Relaxed structures: Pm-3m TiRu(111) on Fm-3m CoSi2(111)

3 cells of TiRu(111) on 4 of CoSi2(111), with [11-2] along [10-1]; the film is strained by +0.0% and +0.0% in the plane and +0.1% along its normal. The learned potential PET-MAD placed the film on the substrate, for up to three pairs of terminations. DFT then relaxed up to 6 Å on each side of the interface, with the rest of the substrate held and the rest of the film rigid, and the same atoms of each slab alone.

The interface (16 Co, 21 Ru, 32 Si and 21 Ti atoms), relaxed in r2SCAN+rVV10:
90
Lattice="7.5065 0 0 -3.7533 6.5009 0 0 0 38.4" pbc="T T F"
Si -0.005 2.168 7.589
Si 3.748 2.168 7.589
Si -1.882 5.418 7.589
Si 1.871 5.418 7.589
Co 1.873 3.248 8.206
Co 5.626 3.248 8.206
Co -0.004 6.499 8.206
Co 3.749 6.499 8.206
Si 1.873 1.083 8.983
Si 5.626 1.083 8.983
Si -0.004 4.333 8.983
Si 3.749 4.333 8.983
Si 3.75 0.002 10.507
Si 7.504 0.002 10.507
Si 1.874 3.252 10.507
Si 5.627 3.252 10.507
Co 1.87 1.084 11.28
Co 5.623 1.084 11.28
Co -0.007 4.334 11.28
Co 3.747 4.334 11.28
Si -0.003 2.168 12.046
Si 3.75 2.168 12.046
Si -1.88 5.418 12.046
Si 1.873 5.418 12.046
Si 1.866 1.077 13.578
Si 5.634 1.104 13.576
Si 0.019 4.335 13.575
Si 3.754 4.309 13.578
Co -1.892 5.39 14.327
Co 1.914 5.436 14.314
Co -0.005 2.184 14.377
Co 3.732 2.161 14.359
Si -0.002 6.48 15.047
Si 0.016 0.03 15.136
Si 5.613 3.227 15.144
Si 1.863 3.266 15.127
Si 1.867 5.504 16.547
Si 3.727 2.042 16.62
Si -1.839 5.412 16.559
Si -0.022 2.209 16.654
Co 0 6.369 17.328
Co 0.087 0.064 17.5
Co 5.556 3.173 17.512
Co 1.833 3.313 17.456
Si 3.707 4.354 17.57
Si 5.626 0.89 18.308
Si 2.021 1.187 18.253
Si -0.949 4.576 18.925
Ru 0.001 2.266 19.288
Ru 3.77 0.112 19.762
Ru 3.914 4.46 19.76
Ti 1.398 4.439 20.272
Ti 1.239 0.085 20.445
Ti 5.022 2.327 20.387
Ru 6.296 0.127 21.314
Ru 2.525 2.292 21.321
Ru -1.165 4.424 21.361
Ti 0.054 2.291 22.134
Ti 3.815 0.114 22.228
Ti 3.778 4.443 22.249
Ru 1.298 0.105 23.074
Ru 5.051 2.287 23.066
Ru 1.3 4.452 23.055
Ti 6.306 0.126 23.933
Ti 2.535 2.278 23.929
Ti -1.195 4.438 23.963
Ru 3.8 0.114 24.826
Ru 0.047 2.281 24.826
Ru 3.8 4.448 24.826
Ti 1.298 0.114 25.711
Ti 5.051 2.281 25.711
Ti 1.298 4.448 25.711
Ru 6.303 0.112 26.594
Ru 2.55 2.279 26.594
Ru -1.204 4.446 26.594
Ti 3.8 0.114 27.501
Ti 0.047 2.28 27.501
Ti 3.8 4.447 27.501
Ru 1.298 0.11 28.357
Ru 5.051 2.277 28.357
Ru 1.298 4.444 28.357
Ti 6.304 0.114 29.312
Ti 2.551 2.281 29.312
Ti -1.203 4.448 29.312
Ru 3.801 0.11 30.004
Ru 0.048 2.277 30.004
Ru 3.801 4.444 30.004
Ti 1.301 0.114 30.857
Ti 5.054 2.281 30.857
Ti 1.301 4.448 30.857

The strained slab of Pm-3m TiRu(111) alone (21 Ru and 21 Ti atoms), relaxed in r2SCAN+rVV10:
42
Lattice="7.5065 0 0 -3.7533 6.5009 0 0 0 25.6" pbc="T T F"
Ru 3.769 0.126 7.253
Ru 0.016 2.293 7.253
Ru 3.769 4.46 7.253
Ti 1.268 0.128 7.93
Ti 5.021 2.295 7.93
Ti 1.268 4.462 7.93
Ru 6.272 0.128 8.802
Ru 2.519 2.295 8.802
Ru -1.234 4.462 8.802
Ti 3.77 0.128 9.619
Ti 0.017 2.295 9.619
Ti 3.77 4.462 9.619
Ru 1.268 0.127 10.538
Ru 5.021 2.294 10.538
Ru 1.268 4.461 10.538
Ti 6.273 0.128 11.414
Ti 2.519 2.295 11.414
Ti -1.234 4.462 11.414
Ru 3.771 0.129 12.301
Ru 0.017 2.296 12.301
Ru 3.771 4.463 12.301
Ti 1.268 0.129 13.186
Ti 5.022 2.296 13.186
Ti 1.268 4.463 13.186
Ru 6.273 0.127 14.069
Ru 2.52 2.294 14.069
Ru -1.233 4.461 14.069
Ti 3.771 0.128 14.976
Ti 0.017 2.295 14.976
Ti 3.771 4.462 14.976
Ru 1.268 0.125 15.832
Ru 5.022 2.292 15.832
Ru 1.268 4.459 15.832
Ti 6.274 0.129 16.787
Ti 2.521 2.296 16.787
Ti -1.232 4.462 16.787
Ru 3.772 0.125 17.479
Ru 0.018 2.292 17.479
Ru 3.772 4.458 17.479
Ti 1.271 0.129 18.332
Ti 5.025 2.296 18.332
Ti 1.271 4.463 18.332

The interface (16 Co, 21 Ru, 32 Si and 21 Ti atoms), relaxed in r2SCAN+rVV10:
90
Lattice="7.5065 0 0 -3.7533 6.5009 0 0 0 38.4" pbc="T T F"
Si -0.005 2.168 7.649
Si 3.748 2.168 7.649
Si -1.882 5.418 7.649
Si 1.871 5.418 7.649
Co 1.873 3.248 8.266
Co 5.626 3.248 8.266
Co -0.004 6.499 8.266
Co 3.749 6.499 8.266
Si 1.873 1.083 9.043
Si 5.626 1.083 9.043
Si -0.004 4.333 9.043
Si 3.749 4.333 9.043
Si 3.75 0.002 10.566
Si 7.504 0.002 10.566
Si 1.874 3.252 10.566
Si 5.627 3.252 10.566
Co 1.87 1.084 11.339
Co 5.623 1.084 11.339
Co -0.007 4.334 11.339
Co 3.747 4.334 11.339
Si -0.003 2.168 12.106
Si 3.75 2.168 12.106
Si -1.88 5.418 12.106
Si 1.873 5.418 12.106
Si 1.889 1.082 13.637
Si 5.628 1.083 13.636
Si 0.007 4.329 13.641
Si 3.76 4.321 13.637
Co 0.003 2.173 14.396
Co 3.756 2.163 14.43
Co -1.863 5.408 14.395
Co 1.872 5.408 14.396
Si -3.751 6.497 15.085
Si 3.753 0.004 15.191
Si 1.884 3.245 15.192
Si 5.626 3.243 15.191
Si 0.003 2.095 16.656
Si 3.753 2.164 16.684
Si -1.937 5.446 16.656
Si 1.935 5.45 16.656
Co 3.754 6.496 17.409
Co 3.743 0.022 17.542
Co 1.907 3.241 17.544
Co 5.612 3.223 17.544
Si 0.001 4.33 17.53
Si 5.673 1.018 18.241
Si 1.804 1.072 18.24
Si 3.785 4.396 18.24
Ti 3.755 2.161 19.478
Ti 3.753 6.495 19.799
Ti -0.002 4.327 19.878
Ru 5.013 0.013 20.515
Ru 1.261 2.145 20.514
Ru 4.982 4.326 20.515
Ti 2.511 0.031 21.353
Ti 6.218 2.148 21.355
Ti 2.529 4.301 21.353
Ru 3.751 2.159 22.247
Ru -0.001 4.327 22.317
Ru 3.752 6.494 22.311
Ti 1.259 2.161 23.156
Ti 5 4.318 23.156
Ti 1.243 6.5 23.157
Ru 6.251 2.158 24.031
Ru 2.503 4.325 24.031
Ru -1.252 6.497 24.031
Ti 3.752 2.159 24.91
Ti -0.002 4.326 24.91
Ti 3.752 6.493 24.91
Ru 1.249 2.159 25.795
Ru 5.003 4.326 25.795
Ru 1.249 6.493 25.795
Ti 6.253 2.159 26.7
Ti 2.5 4.325 26.7
Ti -1.254 6.492 26.7
Ru 3.752 2.157 27.557
Ru -0.002 4.324 27.557
Ru 3.752 6.491 27.557
Ti 1.248 2.157 28.497
Ti 5.002 4.324 28.497
Ti 1.248 6.491 28.497
Ru 6.253 2.156 29.271
Ru 2.5 4.323 29.271
Ru -1.253 6.49 29.271
Ti 3.751 2.153 30.211
Ti -0.003 4.32 30.211
Ti 3.751 6.487 30.211
Ru 1.252 2.157 30.832
Ru 5.005 4.324 30.832
Ru 1.252 6.491 30.832

The strained slab of Pm-3m TiRu(111) alone (21 Ru and 21 Ti atoms), relaxed in r2SCAN+rVV10:
42
Lattice="7.5065 0 0 -3.7533 6.5009 0 0 0 25.6" pbc="T T F"
Ti 3.751 2.159 7.267
Ti -0.002 4.325 7.267
Ti 3.751 6.492 7.267
Ru 1.248 2.156 8.104
Ru 5.002 4.323 8.104
Ru 1.248 6.49 8.104
Ti 6.252 2.155 8.826
Ti 2.499 4.322 8.826
Ti -1.255 6.489 8.826
Ru 3.748 2.154 9.764
Ru -0.005 4.32 9.764
Ru 3.748 6.487 9.764
Ti 1.246 2.154 10.653
Ti 5 4.321 10.653
Ti 1.246 6.487 10.653
Ru 6.251 2.154 11.541
Ru 2.497 4.321 11.541
Ru -1.256 6.487 11.541
Ti 3.748 2.153 12.409
Ti -0.005 4.32 12.409
Ti 3.748 6.487 12.409
Ru 1.246 2.153 13.294
Ru 4.999 4.32 13.294
Ru 1.246 6.487 13.294
Ti 6.25 2.153 14.2
Ti 2.496 4.32 14.2
Ti -1.257 6.487 14.2
Ru 3.749 2.151 15.056
Ru -0.005 4.318 15.056
Ru 3.749 6.485 15.056
Ti 1.245 2.151 15.996
Ti 4.998 4.318 15.996
Ti 1.245 6.485 15.996
Ru 6.25 2.151 16.77
Ru 2.497 4.318 16.77
Ru -1.257 6.484 16.77
Ti 3.747 2.148 17.71
Ti -0.006 4.315 17.71
Ti 3.747 6.481 17.71
Ru 1.249 2.151 18.331
Ru 5.002 4.318 18.331
Ru 1.249 6.485 18.331
